Relaxed structures: P-3m1 Ta2C(01-11) on P4/mmm Sr2Nb5O9(001)

3 cells of Ta2C(01-11) on 3 of Sr2Nb5O9(001), with [11-2-3] along [110]; the film is strained by +1.9% and −3.6% in the plane and +0.5% along its normal. The learned potential PET-MAD placed the film on the substrate, for up to three pairs of terminations. DFT then relaxed up to 6 Å on each side of the interface, with the rest of the substrate held and the rest of the film rigid, and the same atoms of each slab alone.

The interface (15 C, 15 Nb, 27 O, 6 Sr and 30 Ta atoms), relaxed in r2SCAN+rVV10:
93
Lattice="4.14 4.14 0 -8.28 4.14 0 0 0 35.84" pbc="T T F"
O -2.095 2.054 6.903
O 2.045 2.054 6.903
O -2.095 6.194 6.903
Sr -8.263 4.144 7.24
Sr -4.123 4.144 7.24
Sr 0.017 4.144 7.24
O -0.003 2.071 8.85
O -6.205 4.136 8.85
O -2.065 4.136 8.85
O 2.075 4.136 8.85
O -4.143 6.211 8.85
O -0.003 6.211 8.85
Nb -2.069 2.069 8.852
Nb -6.209 6.209 8.852
Nb -2.069 6.209 8.852
O -2.079 2.063 10.806
O 2.061 2.064 10.806
O -2.079 6.204 10.806
Sr -8.275 4.143 11.035
Sr -4.135 4.143 11.035
Sr 0.005 4.143 11.035
O -4.147 2.073 12.749
O -0.002 2.063 12.686
O 2.065 4.134 12.658
O -6.186 4.136 12.767
O -2.09 4.143 12.782
O -4.136 6.209 12.786
Nb -2.073 2.072 12.913
Nb -6.208 6.199 12.914
Nb -2.073 6.211 12.941
Nb -0.009 2.069 14.849
Nb 2.075 4.126 14.8
O -8.267 4.144 14.851
O -4.131 4.143 14.923
Nb -2.077 4.142 14.939
O -0.012 4.132 14.852
Nb -6.192 4.152 14.934
Nb 0.001 6.193 14.898
Nb -4.132 6.23 14.952
O 2.034 4.113 16.807
O -0.014 2.025 16.875
Nb -2.127 1.976 16.977
Nb 2.049 2.085 17.044
O -5.991 4.159 17.012
O -0.002 6.018 16.996
O -4.123 6.47 17.048
O -2.249 4.12 17.057
Nb -2.01 6.246 17.125
Ta -2.49 4.154 19.162
Ta -4.012 6.879 19.172
C -0.508 3.488 19.445
C -7.492 4.818 19.415
C -1.936 6.241 19.357
Ta -1.149 1.403 19.506
Ta -5.494 4.173 19.588
Ta 0.097 5.541 19.574
Ta 1.45 2.793 19.729
Ta -2.129 6.128 21.567
Ta -0.756 3.406 21.673
Ta -7.625 4.732 21.659
C 1.281 2.696 21.839
C -5.601 4.075 21.776
C -0.097 5.477 21.775
Ta -3.581 3.401 21.967
Ta 1.924 4.8 22.026
Ta -4.952 6.168 21.991
Ta 1.078 2.593 23.988
Ta -5.822 3.973 23.988
Ta -0.302 5.353 23.988
C -3.793 3.302 24.176
C 1.727 4.682 24.176
C -5.173 6.062 24.176
Ta -1.764 2.635 24.364
Ta 3.756 4.015 24.364
Ta -3.144 5.395 24.364
Ta -4.008 3.22 26.382
Ta 1.512 4.6 26.382
Ta -5.388 5.98 26.382
C -1.974 2.535 26.556
C 3.546 3.915 26.556
C -3.354 5.295 26.556
Ta 0.054 1.852 26.669
Ta -1.326 4.612 26.669
Ta -2.706 7.372 26.669
Ta -2.069 2.474 28.684
Ta 3.451 3.854 28.684
Ta -3.449 5.234 28.684
Ta 0.524 3.792 28.944
Ta -6.376 5.172 28.944
Ta -0.856 6.552 28.944
C -0.07 1.756 28.989
C -1.45 4.516 28.989
C -2.83 7.276 28.989

The strained slab of P-3m1 Ta2C(01-11) alone (15 C and 30 Ta atoms), relaxed in r2SCAN+rVV10:
45
Lattice="4.14 4.14 0 -8.28 4.14 0 0 0 23.04" pbc="T T F"
C 0.826 0.839 6.657
Ta -1.175 1.538 6.724
C -0.554 3.599 6.657
Ta -2.555 4.298 6.724
C -1.934 6.359 6.657
Ta -3.935 7.058 6.724
Ta 1.432 2.881 7.005
Ta -5.468 4.261 7.005
Ta 0.052 5.641 7.005
Ta 0.656 0.718 8.989
Ta -0.724 3.478 8.989
Ta -2.104 6.238 8.989
C 1.301 2.808 9.156
C -5.599 4.188 9.156
C -0.079 5.568 9.156
Ta -3.565 3.515 9.34
Ta 1.955 4.895 9.34
Ta -4.945 6.275 9.34
Ta 1.095 2.699 11.333
Ta -5.805 4.079 11.333
Ta -0.285 5.459 11.333
C -3.776 3.408 11.521
C 1.744 4.788 11.521
C -5.157 6.168 11.521
Ta -1.747 2.74 11.71
Ta 3.773 4.12 11.71
Ta -3.127 5.5 11.71
Ta -3.991 3.326 13.727
Ta 1.529 4.706 13.727
Ta -5.371 6.086 13.727
C -1.957 2.64 13.901
C 3.563 4.02 13.901
C -3.337 5.4 13.901
Ta 0.071 1.957 14.014
Ta -1.31 4.717 14.014
Ta -2.689 7.477 14.014
Ta -2.052 2.579 16.029
Ta 3.468 3.959 16.029
Ta -3.432 5.339 16.029
C -0.053 1.861 16.335
Ta -4.979 2.517 16.289
Ta 0.541 3.897 16.289
C -1.433 4.621 16.335
Ta -6.359 5.277 16.289
C -2.813 7.381 16.335

The interface (15 C, 15 Nb, 27 O, 6 Sr and 30 Ta atoms), relaxed in r2SCAN+rVV10:
93
Lattice="4.14 4.14 0 -8.28 4.14 0 0 0 35.84" pbc="T T F"
O -4.139 2.073 6.922
O 0.001 2.073 6.922
O -6.215 4.143 6.92
O -2.075 4.143 6.92
O 2.065 4.143 6.92
O -4.139 6.213 6.922
Nb -2.065 2.077 7.04
Nb 2.075 2.077 7.04
Nb -2.065 6.217 7.04
Nb -4.139 2.069 8.979
Nb 0.001 2.069 8.979
Nb -6.207 4.134 8.98
Nb -2.067 4.134 8.98
Nb 2.073 4.134 8.98
Nb -4.139 6.209 8.979
O -8.279 4.139 9.103
O -4.139 4.139 9.103
O 0.001 4.139 9.103
Nb -2.068 2.071 11.02
Nb -6.208 6.211 11.02
Nb -2.068 6.211 11.02
O -4.14 2.07 11.17
O 0 2.07 11.17
O -6.21 4.14 11.17
O -2.07 4.14 11.17
O 2.07 4.14 11.17
O -4.14 6.21 11.17
Sr -8.268 4.136 12.867
Sr -4.134 4.137 12.898
Sr -0.02 4.153 12.887
O -1.986 2.101 13.064
O -6.192 6.121 13.127
O -2.124 6.28 13.108
O -4.134 2.078 14.834
O 2.108 4.16 14.83
Nb -2.078 2.057 14.976
O -2.071 4.112 14.956
O 0.02 2.08 15.13
O -4.098 6.246 15.083
Nb -2.047 6.221 15.079
Nb -6.14 6.255 15.054
O -6.147 4.178 15.246
Sr 0.001 4.166 16.573
Sr 0.018 0.107 16.677
Sr -4.002 4.073 16.701
O -2.43 1.885 16.952
O 2.253 2.58 17.037
O -1.867 5.93 16.98
Ta -2.832 1.648 19.101
Ta 2.527 2.868 19.06
C -0.888 0.874 19.321
C -2.275 3.699 19.294
C -3.711 6.447 19.302
Ta -1.675 5.763 19.411
Ta -4.301 4.37 19.597
Ta -0.278 2.992 19.711
Ta -7.217 4.332 19.728
Ta -1.149 0.776 21.598
Ta -2.467 3.559 21.606
Ta -3.867 6.322 21.601
C -1.843 5.653 21.748
C -0.45 2.877 21.81
C -7.388 4.263 21.817
Ta 1.582 2.211 21.981
Ta -5.349 3.562 22.006
Ta 0.18 5.006 21.951
Ta -0.676 2.776 23.968
Ta -7.576 4.156 23.968
Ta -2.056 5.536 23.968
C 1.353 2.105 24.157
C -5.547 3.485 24.157
C -0.027 4.865 24.157
Ta -3.517 2.818 24.345
Ta 2.002 4.198 24.345
Ta -4.897 5.578 24.345
Ta 1.139 2.023 26.363
Ta -5.762 3.403 26.363
Ta -0.241 4.783 26.363
C -3.728 2.718 26.537
C 1.792 4.098 26.537
C -5.108 5.478 26.537
Ta -1.7 2.034 26.649
Ta -3.08 4.795 26.649
Ta -4.46 7.555 26.649
Ta -3.822 2.657 28.664
Ta 1.698 4.037 28.664
Ta -5.202 5.417 28.664
Ta 0.151 1.215 28.924
Ta -1.229 3.975 28.924
Ta -2.609 6.735 28.924
C -1.823 1.939 28.97
C -3.203 4.699 28.97
C -4.583 7.459 28.97
